Relaxed structures: CaMgAg5

In CaMgAg5, one Mg atom in 4 was replaced by Cd or Au. All runs used one cell of 28 atoms, in which the atoms and the lattice relaxed.

CaMgAg5 (I-4m2), relaxed in r2SCAN-L (VASP):
{"group": "I-4m2", "cell": {"a": 7.202, "c": 5.424}, "sites": [["Ag", "2d", 0, 0.5, 0.75], ["Ag", "8g", 0.1956, 0.1956, 0.5], ["Ca", "2a", 0, 0, 0], ["Mg", "2c", 0, 0.5, 0.25]]}

Cd substituting for Mg in CaMgAg5 (I-4m2), 1 in 4, relaxed in r2SCAN (VASP):
{"group": "I-42m", "cell": {"a": 10.134, "c": 10.831}, "sites": [["Ag", "4c", 0, 0.5, 0], ["Ag", "4e", 0, 0, 0.2463], ["Ag", "16j", 0.0546, 0.2502, 0.8754], ["Ag", "16j", 0.0549, 0.2511, 0.3737], ["Ca", "8i", 0.2497, 0.2497, 0.6246], ["Cd", "2b", 0, 0, 0.5], ["Mg", "2a", 0, 0, 0], ["Mg", "4d", 0, 0.5, 0.25]]}

Cd substituting for Mg in CaMgAg5 (I-4m2), 1 in 4, relaxed in PBEsol (VASP):
{"group": "I-42m", "cell": {"a": 10.025, "c": 10.72}, "sites": [["Ag", "4c", 0, 0.5, 0], ["Ag", "4e", 0, 0, 0.2466], ["Ag", "16j", 0.0544, 0.2502, 0.8753], ["Ag", "16j", 0.0549, 0.251, 0.3739], ["Ca", "8i", 0.2493, 0.2493, 0.6244], ["Cd", "2b", 0, 0, 0.5], ["Mg", "2a", 0, 0, 0], ["Mg", "4d", 0, 0.5, 0.25]]}

Cd substituting for Mg in CaMgAg5 (I-4m2), 1 in 4, relaxed in r2SCAN-L (VASP):
{"group": "I-42m", "cell": {"a": 10.19, "c": 10.89}, "sites": [["Ag", "4c", 0, 0.5, 0], ["Ag", "4e", 0, 0, 0.2461], ["Ag", "16j", 0.0544, 0.2502, 0.8755], ["Ag", "16j", 0.0547, 0.2513, 0.3733], ["Ca", "8i", 0.2497, 0.2497, 0.6244], ["Cd", "2b", 0, 0, 0.5], ["Mg", "2a", 0, 0, 0], ["Mg", "4d", 0, 0.5, 0.25]]}

Au substituting for Mg in CaMgAg5 (I-4m2), 1 in 4, relaxed in r2SCAN (VASP):
{"group": "I-42m", "cell": {"a": 10.097, "c": 10.838}, "sites": [["Ag", "4c", 0, 0.5, 0], ["Ag", "4e", 0, 0, 0.2463], ["Ag", "16j", 0.0541, 0.2499, 0.3735], ["Ag", "16j", 0.0549, 0.2507, 0.8755], ["Au", "2b", 0, 0, 0.5], ["Ca", "8i", 0.2491, 0.2491, 0.6242], ["Mg", "2a", 0, 0, 0], ["Mg", "4d", 0, 0.5, 0.25]]}

Au substituting for Mg in CaMgAg5 (I-4m2), 1 in 4, relaxed in PBEsol (VASP):
{"group": "I-42m", "cell": {"a": 9.989, "c": 10.724}, "sites": [["Ag", "4c", 0, 0.5, 0], ["Ag", "4e", 0, 0, 0.2467], ["Ag", "16j", 0.0541, 0.2497, 0.374], ["Ag", "16j", 0.0546, 0.2507, 0.8754], ["Au", "2b", 0, 0, 0.5], ["Ca", "8i", 0.2485, 0.2485, 0.624], ["Mg", "2a", 0, 0, 0], ["Mg", "4d", 0, 0.5, 0.25]]}

Au substituting for Mg in CaMgAg5 (I-4m2), 1 in 4, relaxed in r2SCAN-L (VASP):
{"group": "I-42m", "cell": {"a": 10.154, "c": 10.899}, "sites": [["Ag", "4c", 0, 0.5, 0], ["Ag", "4e", 0, 0, 0.246], ["Ag", "16j", 0.0541, 0.2502, 0.3731], ["Ag", "16j", 0.0545, 0.2506, 0.8757], ["Au", "2b", 0, 0, 0.5], ["Ca", "8i", 0.2488, 0.2488, 0.6239], ["Mg", "2a", 0, 0, 0], ["Mg", "4d", 0, 0.5, 0.25]]}
